Relaxed point defects in AuIn (P63/mmc)

Each is one defect in a periodic cell, named by the atoms that it adds and removes. Nearby atoms may have rearranged, and its site needn't be the most stable one. Unless it was free, the lattice is the bulk crystal's, which may come from another functional.

One Au vacancy (Au23In24), relaxed in r2SCAN:
47
Lattice="8.5602 0 -5.6336 -4.2801 7.4133 -5.6336 4.2801 7.4133 5.6336" pbc="T T T"
Au 4.28 7.413 -8.428
In 4.311 4.942 -6.999
In 2.124 8.623 -6.999
In 6.405 8.676 -6.999
Au 6.463 3.631 -5.635
Au 2.14 3.707 -5.634
Au -0.087 7.414 -5.635
Au 4.28 7.413 -5.592
Au 6.464 11.195 -5.635
In 8.559 2.31 -4.27
In -2.279 6.259 -4.27
In 6.56 13.67 -4.27
In 4.274 2.471 -4.208
In 6.428 6.142 -4.229
In 2.105 6.189 -4.229
In 0.003 9.89 -4.208
In 4.307 9.909 -4.229
In 8.563 9.879 -4.208
Au 4.28 0 -2.817
Au -2.14 3.707 -2.817
Au 2.121 3.682 -2.815
Au 6.432 3.678 -2.819
Au -0.031 7.417 -2.819
Au 4.28 7.413 -2.817
Au 8.591 7.409 -2.815
Au 2.128 11.148 -2.815
Au 6.439 11.144 -2.819
In 2 1.156 -1.364
In -0.003 4.948 -1.426
In 4.253 4.918 -1.404
In 8.557 4.937 -1.426
In 6.455 8.638 -1.404
In 10.839 8.567 -1.364
In 2.132 8.685 -1.404
In 4.286 12.355 -1.426
In 0.001 12.517 -1.364
Au 2.096 3.631 0.002
Au 6.42 3.707 0
Au 0 7.413 0
Au 4.28 7.413 -0.042
Au 8.648 7.413 0.002
Au 2.097 11.196 0.002
In 2.155 6.151 1.366
In 6.436 6.204 1.366
In 4.249 9.885 1.366
Au 2.14 3.707 2.817
Au 4.28 7.413 2.794

One In vacancy (Au24In23), relaxed in r2SCAN:
47
Lattice="8.5602 0 -5.6336 -4.2801 7.4133 -5.6336 4.2801 7.4133 5.6336" pbc="T T T"
Au 4.274 7.423 -11.228
Au 4.287 7.423 -8.49
Au 6.422 3.726 -8.412
In 2.147 8.644 -7.085
In 6.421 8.658 -7.085
In 4.264 4.933 -7.042
Au 4.298 7.405 -5.672
Au 6.418 11.139 -5.672
Au 6.432 3.707 -5.594
Au 0.036 7.398 -5.637
Au 8.555 7.452 -5.637
In 4.28 9.884 -4.263
In 4.288 2.443 -4.221
In -2.12 6.199 -4.221
In 2.168 6.161 -4.225
In 6.448 6.185 -4.229
In -0.008 9.857 -4.229
In 8.56 9.917 -4.225
In 6.4 13.612 -4.229
Au 6.425 3.696 -2.856
Au 2.156 3.695 -2.779
Au 0.031 7.39 -2.813
Au 4.302 7.42 -2.836
Au 8.565 7.452 -2.813
Au 2.135 11.097 -2.836
Au 6.403 11.136 -2.836
In 8.552 4.938 -1.452
In 2.133 1.231 -1.365
In 0.008 4.938 -1.365
In 4.28 4.961 -1.408
In 2.152 8.656 -1.408
In 6.408 8.656 -1.408
In 10.7 8.658 -1.365
In 0.016 12.346 -1.408
In 4.28 12.341 -1.408
Au 2.135 3.696 0.04
Au 6.404 3.695 -0.038
Au 4.258 7.42 0.019
Au 8.529 7.39 -0.004
Au 2.157 11.136 0.019
Au 6.425 11.097 0.019
In 2.112 6.185 1.413
In 6.392 6.161 1.408
In 4.28 9.884 1.446
Au 2.128 3.707 2.777
Au 8.524 7.398 2.821
Au 4.262 7.405 2.855
